Relaxed structures from a DFT study of interstitial Si at the 30° Shockley partial in Si (Fd-3m)

They can include metastable forms and reference structures, such as a clean host or a free molecule. Learned potentials proposed many of the starting structures, and made any amorphous part.

The defect in the dipole's cell (Si577), relaxed in r2SCAN:
577
Lattice="20.5541 -18.8822 0.9265 19.5229 18.8822 -0.7957 0 0 15.3992" pbc="T T T"
Si 11.982 6.664 -0.263
Si 11.99 9.047 -0.309
Si 27.568 9.812 -0.264
Si 25.378 6.669 -0.168
Si 25.36 9.016 -0.181
Si 14.233 9.819 -0.201
Si 14.263 12.186 -0.184
Si 16.539 3.538 -0.074
Si 23.217 3.53 -0.053
Si 16.492 5.895 -0.144
Si 23.167 5.882 -0.114
Si 18.718 6.672 -0.114
Si 18.704 9.028 -0.135
Si 20.928 9.808 -0.131
Si 20.942 12.164 -0.108
Si 23.162 12.948 -0.133
Si 16.509 12.955 -0.123
Si 16.579 15.312 -0.06
Si 23.202 15.304 -0.071
Si 21.009 2.742 -0.031
Si 18.823 16.108 -0.033
Si 12.371 -0.413 0.146
Si 18.903 -0.397 0.099
Si 14.537 0.392 0.08
Si 21.108 0.388 0.088
Si 19.039 -2.75 0.192
Si 12.418 -2.782 0.269
Si 25.752 -2.74 0.274
Si 28.089 -6.647 0.415
Si 10.288 -6.044 0.434
Si 10.283 -3.735 0.436
Si 30.326 -5.822 0.513
Si 30.335 -3.431 0.458
Si 8.049 -6.737 0.555
Si 5.885 -2.776 0.667
Si 32.621 -2.723 0.808
Si 5.965 -0.394 0.842
Si 3.806 0.412 0.927
Si 39.622 -0.409 1.026
Si 37.449 0.4 1.051
Si 32.905 -0.387 1.211
Si 4.076 2.768 1.155
Si 6.341 3.536 1.241
Si 6.382 5.903 1.32
Si 33.138 3.605 1.419
Si 33.143 5.942 1.466
Si 8.628 6.661 1.523
Si 30.919 2.89 1.607
Si 28.703 6.7 1.612
Si 28.69 9.041 1.634
Si 10.873 9.867 1.591
Si 9.188 -0.629 1.717
Si 10.948 2.698 1.685
Si 13.132 5.889 1.687
Si 26.501 5.895 1.746
Si 15.355 9.039 1.74
Si 13.168 3.524 1.769
Si 26.543 3.545 1.802
Si 19.835 5.883 1.818
Si 15.362 6.676 1.765
Si 22.053 6.664 1.809
Si 22.035 9.017 1.791
Si 17.588 9.814 1.785
Si 24.252 9.796 1.753
Si 24.255 12.145 1.774
Si 17.611 12.173 1.809
Si 19.841 12.955 1.825
Si 17.669 2.746 1.873
Si 24.344 2.745 1.872
Si 19.885 3.529 1.88
Si 19.898 15.312 1.891
Si 22.124 16.108 1.877
Si 15.584 -0.401 2.05
Si 22.266 -0.398 2.004
Si 28.849 -0.375 1.966
Si 11.242 0.369 2.042
Si 17.786 0.393 2.016
Si 24.475 0.393 1.983
Si 18 -16.116 2.065
Si 20.217 -15.315 2.059
Si 20.253 -12.958 2.141
Si 20.171 -3.534 2.124
Si 15.717 -2.756 2.135
Si 22.388 -2.75 2.135
Si 30.938 0.605 2.071
Si 15.83 -12.159 2.192
Si 22.48 -12.172 2.163
Si 15.823 -9.811 2.224
Si 22.491 -9.812 2.198
Si 18.038 -9.026 2.191
Si 24.722 -9.03 2.249
Si 18.012 -6.674 2.182
Si 24.709 -6.668 2.233
Si 13.567 -5.912 2.243
Si 20.229 -5.888 2.176
Si 13.521 -3.558 2.195
Si 26.902 -3.513 2.241
Si 11.388 -9.077 2.346
Si 26.941 -5.876 2.314
Si 9.172 -2.89 2.328
Si 29.132 -2.695 2.319
Si 29.202 -9.835 2.411
Si 11.374 -6.738 2.37
Si 31.448 -6.625 2.482
Si 6.944 -5.963 2.498
Si 6.964 -3.623 2.543
Si 33.707 -5.891 2.658
Si 33.764 -3.528 2.724
Si 7.263 0.366 2.694
Si 36.04 -2.769 2.795
Si 2.743 -0.405 2.846
Si 0.559 0.402 2.889
Si 36.412 -0.425 2.958
Si 34.281 0.394 3.007
Si 7.482 2.709 3.149
Si 34.253 2.757 3.277
Si 32.035 6.698 3.416
Si 9.748 3.44 3.54
Si 29.788 3.673 3.518
Si 9.753 5.834 3.482
Si 29.799 5.991 3.545
Si 11.991 9.045 3.539
Si 11.986 6.662 3.584
Si 27.581 9.798 3.584
Si 14.311 2.739 3.735
Si 27.638 2.775 3.736
Si 16.488 5.889 3.706
Si 23.173 5.881 3.732
Si 18.715 6.668 3.734
Si 25.385 6.668 3.679
Si 18.704 9.026 3.713
Si 25.365 9.018 3.667
Si 14.23 9.826 3.652
Si 20.929 9.808 3.718
Si 14.255 12.196 3.673
Si 20.947 12.165 3.74
Si 23.17 12.949 3.714
Si 16.5 12.961 3.735
Si 21.013 2.742 3.814
Si 16.535 3.53 3.776
Si 23.221 3.528 3.791
Si 16.559 15.319 3.806
Si 23.222 15.308 3.774
Si 18.801 16.111 3.829
Si 18.935 -0.398 3.93
Si 21.135 0.388 3.914
Si 27.733 0.423 3.88
Si 21.293 -16.112 3.982
Si 16.923 -15.308 4.012
Si 23.532 -15.316 4.014
Si 19.044 -2.751 4.037
Si 12.221 -0.431 4.05
Si 25.548 -0.387 3.954
Si 14.43 0.388 3.956
Si 16.935 -12.955 4.095
Si 23.585 -12.955 4.092
Si 19.15 -12.167 4.076
Si 19.15 -9.812 4.111
Si 21.372 -9.028 4.12
Si 21.348 -6.672 4.11
Si 16.896 -5.897 4.108
Si 23.574 -5.89 4.142
Si 16.839 -3.544 4.058
Si 23.52 -3.533 4.083
Si 12.412 -2.779 4.126
Si 25.742 -2.736 4.13
Si 25.825 -12.176 4.162
Si 12.508 -9.85 4.241
Si 25.849 -9.806 4.188
Si 14.711 -9.039 4.16
Si 14.688 -6.689 4.156
Si 28.088 -9.016 4.308
Si 28.095 -6.63 4.269
Si 10.244 -5.925 4.292
Si 10.225 -3.563 4.3
Si 30.345 -3.372 4.325
Si 8.046 -6.736 4.406
Si 30.331 -5.782 4.371
Si 31.29 0.659 4.408
Si 5.925 -2.794 4.51
Si 32.661 -2.686 4.636
Si 6.144 -0.431 4.633
Si 3.941 0.394 4.736
Si 33.248 -0.384 4.923
Si 39.528 -0.404 4.932
Si 37.341 0.398 4.98
Si 4.094 2.759 4.996
Si 6.354 3.525 5.075
Si 33.187 3.585 5.238
Si 6.39 5.895 5.161
Si 30.987 2.868 5.347
Si 33.152 5.926 5.311
Si 8.633 6.658 5.367
Si 10.873 9.863 5.434
Si 10.921 2.683 5.548
Si 13.123 5.877 5.539
Si 28.692 6.696 5.5
Si 28.687 9.038 5.501
Si 13.154 3.508 5.622
Si 26.489 5.89 5.603
Si 15.357 6.668 5.614
Si 15.353 9.032 5.586
Si 22.034 9.015 5.638
Si 17.588 9.809 5.634
Si 24.25 9.793 5.601
Si 24.251 12.142 5.627
Si 17.673 2.746 5.718
Si 24.321 2.742 5.73
Si 19.888 3.528 5.727
Si 26.519 3.539 5.665
Si 19.837 5.882 5.665
Si 22.054 6.663 5.655
Si 17.613 12.169 5.655
Si 19.844 12.954 5.672
Si 19.904 15.311 5.734
Si 22.132 16.108 5.717
Si 17.812 0.393 5.835
Si 17.974 -16.116 5.932
Si 20.199 -15.316 5.923
Si 15.62 -0.403 5.853
Si 22.217 -0.404 5.867
Si 28.711 -0.314 5.917
Si 24.408 0.389 5.859
Si 20.244 -12.959 5.996
Si 15.836 -12.165 6.037
Si 22.472 -12.17 6.017
Si 22.488 -9.811 6.049
Si 18.036 -9.03 6.042
Si 18.006 -6.678 6.036
Si 20.222 -5.894 6.028
Si 13.528 -3.563 6.043
Si 20.161 -3.539 5.976
Si 15.723 -2.758 5.976
Si 22.375 -2.756 5.987
Si 11.09 0.349 5.989
Si 15.822 -9.817 6.074
Si 24.72 -9.027 6.101
Si 24.708 -6.663 6.084
Si 13.571 -5.918 6.085
Si 26.901 -3.494 6.096
Si 11.386 -9.084 6.17
Si 11.377 -6.746 6.17
Si 26.94 -5.863 6.166
Si 29.128 -2.645 6.19
Si 29.202 -9.839 6.257
Si 31.443 -6.632 6.325
Si 9.146 -2.88 6.304
Si 6.938 -5.967 6.352
Si 6.947 -3.628 6.422
Si 33.691 -5.875 6.513
Si 33.735 -3.503 6.591
Si 2.796 -0.404 6.646
Si 7.101 0.395 6.647
Si 30.689 0.665 6.628
Si 36.007 -2.756 6.663
Si 0.606 0.4 6.706
Si 36.208 -0.395 6.9
Si 9.147 -0.626 6.959
Si 34.006 0.419 7.027
Si 7.454 2.727 7.019
Si 34.181 2.774 7.166
Si 9.746 5.839 7.334
Si 32.018 6.675 7.258
Si 9.734 3.449 7.395
Si 29.808 3.459 7.385
Si 29.813 5.851 7.372
Si 11.982 6.662 7.433
Si 11.99 9.044 7.385
Si 27.566 9.81 7.43
Si 25.373 6.665 7.532
Si 25.358 9.013 7.517
Si 14.231 9.823 7.497
Si 14.258 12.193 7.513
Si 14.325 2.739 7.58
Si 27.591 2.725 7.597
Si 16.543 3.535 7.623
Si 23.207 3.528 7.648
Si 16.494 5.892 7.554
Si 23.162 5.88 7.585
Si 18.72 6.67 7.583
Si 18.705 9.026 7.563
Si 20.929 9.807 7.567
Si 20.942 12.163 7.591
Si 23.162 12.947 7.565
Si 16.504 12.959 7.579
Si 16.568 15.318 7.646
Si 23.201 15.303 7.628
Si 21 2.739 7.668
Si 18.813 16.108 7.673
Si 21.302 -16.114 7.828
Si 12.376 -0.413 7.842
Si 18.894 -0.4 7.793
Si 25.418 -0.42 7.846
Si 14.544 0.39 7.774
Si 21.095 0.385 7.78
Si 27.562 0.38 7.788
Si 16.882 -15.323 7.882
Si 23.54 -15.32 7.855
Si 23.587 -12.96 7.936
Si 19.136 -12.178 7.93
Si 23.498 -3.551 7.934
Si 16.829 -3.544 7.911
Si 19.035 -2.754 7.89
Si 16.915 -12.967 7.953
Si 25.827 -12.187 8.006
Si 19.142 -9.822 7.963
Si 25.845 -9.817 8.035
Si 14.699 -9.052 8.01
Si 21.364 -9.038 7.971
Si 14.674 -6.699 8.008
Si 21.339 -6.683 7.96
Si 16.883 -5.9 7.96
Si 23.561 -5.903 7.993
Si 12.419 -2.783 7.967
Si 25.712 -2.756 7.986
Si 12.486 -9.852 8.087
Si 28.083 -6.649 8.115
Si 10.288 -6.045 8.132
Si 10.284 -3.735 8.134
Si 28.082 -9.03 8.156
Si 30.318 -5.821 8.214
Si 30.317 -3.43 8.17
Si 8.049 -6.739 8.251
Si 5.884 -2.776 8.366
Si 32.592 -2.703 8.516
Si 5.964 -0.393 8.543
Si 3.803 0.411 8.63
Si 39.579 -0.408 8.754
Si 37.391 0.396 8.798
Si 32.808 -0.36 8.936
Si 4.074 2.766 8.856
Si 6.34 3.535 8.941
Si 6.38 5.9 9.02
Si 33.112 3.592 9.12
Si 33.129 5.93 9.169
Si 8.628 6.657 9.221
Si 28.691 6.689 9.301
Si 28.686 9.033 9.323
Si 10.874 9.853 9.284
Si 9.192 -0.63 9.412
Si 10.95 2.697 9.382
Si 30.903 2.847 9.351
Si 13.133 5.887 9.384
Si 15.355 9.038 9.435
Si 13.17 3.522 9.467
Si 26.513 3.544 9.519
Si 19.834 5.881 9.518
Si 26.487 5.893 9.451
Si 15.363 6.675 9.462
Si 22.051 6.664 9.509
Si 22.034 9.016 9.489
Si 17.589 9.813 9.483
Si 24.251 9.795 9.451
Si 24.256 12.144 9.472
Si 17.61 12.172 9.506
Si 19.841 12.953 9.524
Si 17.666 2.745 9.573
Si 24.313 2.744 9.583
Si 19.882 3.527 9.582
Si 19.898 15.31 9.59
Si 22.124 16.106 9.576
Si 15.584 -0.402 9.749
Si 22.18 -0.407 9.735
Si 28.777 -0.382 9.678
Si 11.246 0.369 9.738
Si 17.786 0.391 9.717
Si 24.353 0.393 9.74
Si 17.98 -16.118 9.781
Si 20.203 -15.319 9.768
Si 20.245 -12.963 9.844
Si 20.157 -3.543 9.827
Si 15.716 -2.757 9.834
Si 22.368 -2.757 9.841
Si 15.819 -12.17 9.892
Si 22.474 -12.177 9.865
Si 15.816 -9.821 9.924
Si 22.485 -9.819 9.898
Si 18.031 -9.034 9.89
Si 24.716 -9.038 9.95
Si 18.004 -6.682 9.883
Si 24.699 -6.678 9.933
Si 13.565 -5.915 9.941
Si 20.219 -5.897 9.878
Si 13.521 -3.56 9.894
Si 26.879 -3.527 9.942
Si 11.384 -9.084 10.04
Si 26.929 -5.888 10.014
Si 9.173 -2.89 10.025
Si 29.104 -2.703 10.026
Si 30.864 0.589 9.96
Si 29.2 -9.842 10.108
Si 11.372 -6.743 10.066
Si 31.448 -6.646 10.17
Si 6.945 -5.964 10.195
Si 6.966 -3.624 10.24
Si 33.699 -5.891 10.355
Si 33.745 -3.526 10.422
Si 7.269 0.366 10.391
Si 36.02 -2.77 10.503
Si 2.74 -0.407 10.548
Si 0.554 0.4 10.594
Si 36.3 -0.417 10.708
Si 34.127 0.373 10.795
Si 7.485 2.708 10.847
Si 34.204 2.752 10.992
Si 32.025 6.704 11.114
Si 9.751 3.439 11.238
Si 29.783 3.705 11.237
Si 9.754 5.832 11.18
Si 29.784 6.012 11.238
Si 11.992 9.04 11.237
Si 11.987 6.658 11.282
Si 14.231 9.821 11.348
Si 27.58 9.799 11.277
Si 14.31 2.74 11.436
Si 27.64 2.766 11.432
Si 16.488 5.889 11.405
Si 23.168 5.885 11.436
Si 18.715 6.668 11.434
Si 25.38 6.674 11.383
Si 18.704 9.025 11.411
Si 25.363 9.022 11.368
Si 20.929 9.807 11.417
Si 14.256 12.19 11.366
Si 20.949 12.163 11.438
Si 23.172 12.948 11.412
Si 16.5 12.957 11.433
Si 21.003 2.743 11.522
Si 16.534 3.53 11.477
Si 23.21 3.533 11.502
Si 16.56 15.315 11.501
Si 23.226 15.306 11.471
Si 18.801 16.107 11.527
Si 18.91 -0.398 11.649
Si 21.099 0.39 11.648
Si 27.678 0.401 11.586
Si 21.29 -16.114 11.684
Si 16.888 -15.319 11.726
Si 23.53 -15.319 11.715
Si 19.039 -2.752 11.742
Si 12.221 -0.431 11.749
Si 25.5 -0.398 11.655
Si 14.43 0.388 11.657
Si 16.919 -12.964 11.799
Si 23.582 -12.959 11.792
Si 19.138 -12.175 11.777
Si 19.142 -9.818 11.812
Si 21.366 -9.034 11.82
Si 21.342 -6.678 11.81
Si 16.893 -5.898 11.809
Si 23.567 -5.897 11.843
Si 16.835 -3.545 11.761
Si 23.508 -3.541 11.784
Si 12.412 -2.778 11.824
Si 25.727 -2.745 11.832
Si 25.822 -12.182 11.862
Si 12.506 -9.847 11.938
Si 25.844 -9.815 11.888
Si 14.709 -9.038 11.859
Si 14.686 -6.689 11.855
Si 28.083 -9.032 12.006
Si 28.088 -6.653 11.963
Si 10.245 -5.926 11.988
Si 10.225 -3.563 11.998
Si 30.338 -3.443 12.003
Si 8.046 -6.736 12.101
Si 30.327 -5.831 12.058
Si 5.929 -2.796 12.208
Si 32.631 -2.73 12.348
Si 6.155 -0.433 12.328
Si 3.954 0.392 12.428
Si 30.925 0.6 12.424
Si 39.52 -0.407 12.632
Si 32.995 -0.4 12.699
Si 37.33 0.396 12.682
Si 4.099 2.757 12.693
Si 6.357 3.525 12.773
Si 33.138 3.604 12.939
Si 6.391 5.894 12.86
Si 33.141 5.941 13.013
Si 30.934 2.857 13.06
Si 8.634 6.655 13.067
Si 10.875 9.854 13.135
Si 10.921 2.684 13.249
Si 13.122 5.879 13.24
Si 28.69 6.719 13.198
Si 28.685 9.053 13.2
Si 13.153 3.509 13.323
Si 26.493 5.897 13.302
Si 15.356 6.668 13.313
Si 15.353 9.031 13.285
Si 22.034 9.018 13.34
Si 17.589 9.808 13.332
Si 24.25 9.796 13.303
Si 24.251 12.143 13.328
Si 28.981 -0.354 13.432
Si 17.67 2.748 13.422
Si 24.332 2.746 13.429
Si 19.885 3.532 13.433
Si 26.531 3.546 13.356
Si 19.835 5.885 13.368
Si 22.053 6.666 13.359
Si 17.616 12.166 13.352
Si 19.847 12.951 13.369
Si 19.91 15.308 13.429
Si 22.138 16.107 13.413
Si 17.967 -16.117 13.634
Si 20.195 -15.317 13.622
Si 15.611 -0.401 13.561
Si 22.227 -0.401 13.581
Si 17.799 0.395 13.55
Si 24.423 0.392 13.571
Si 20.242 -12.96 13.695
Si 15.828 -12.16 13.739
Si 22.47 -12.171 13.717
Si 22.487 -9.811 13.748
Si 18.036 -9.028 13.742
Si 18.008 -6.676 13.736
Si 20.223 -5.891 13.729
Si 13.527 -3.561 13.744
Si 20.163 -3.537 13.678
Si 15.721 -2.756 13.678
Si 22.377 -2.754 13.69
Si 11.089 0.349 13.689
Si 15.821 -9.812 13.775
Si 24.72 -9.029 13.8
Si 24.711 -6.666 13.781
Si 13.571 -5.914 13.785
Si 26.911 -3.506 13.785
Si 11.386 -9.077 13.868
Si 11.377 -6.74 13.87
Si 26.945 -5.873 13.86
Si 29.149 -2.686 13.855
Si 29.202 -9.843 13.957
Si 31.446 -6.646 14.024
Si 9.147 -2.88 14.004
Si 6.939 -5.969 14.052
Si 6.948 -3.63 14.121
Si 33.697 -5.896 14.212
Si 33.745 -3.531 14.283
Si 2.815 -0.406 14.334
Si 7.103 0.395 14.346
Si 36.011 -2.767 14.36
Si 0.632 0.401 14.384
Si 36.203 -0.404 14.593
Si 9.147 -0.627 14.661
Si 34.003 0.419 14.685
Si 7.455 2.727 14.719
Si 34.177 2.78 14.846
Si 9.746 5.84 15.036
Si 32.032 6.71 14.961
Si 9.734 3.449 15.096
Si 29.847 3.558 15.052
Si 29.828 5.912 15.076
Si 14.322 2.741 15.282
Si 27.659 2.768 15.271
Si 27.832 0.422 15.368
Si 21.312 -16.113 15.52
Si 25.619 -0.39 15.467
Si 16.879 -15.317 15.58
Si 23.547 -15.319 15.551
Si 16.917 -12.961 15.65
Si 23.59 -12.959 15.634
Si 19.139 -12.172 15.628
Si 16.832 -3.539 15.612
Si 23.525 -3.531 15.63
Si 25.83 -12.185 15.705
Si 19.147 -9.816 15.662
Si 25.848 -9.815 15.735
Si 14.707 -9.037 15.71
Si 21.37 -9.029 15.67
Si 14.679 -6.688 15.708
Si 21.351 -6.672 15.659
Si 16.888 -5.893 15.66
Si 23.578 -5.889 15.691
Si 12.494 -9.827 15.789
Si 28.085 -9.029 15.855
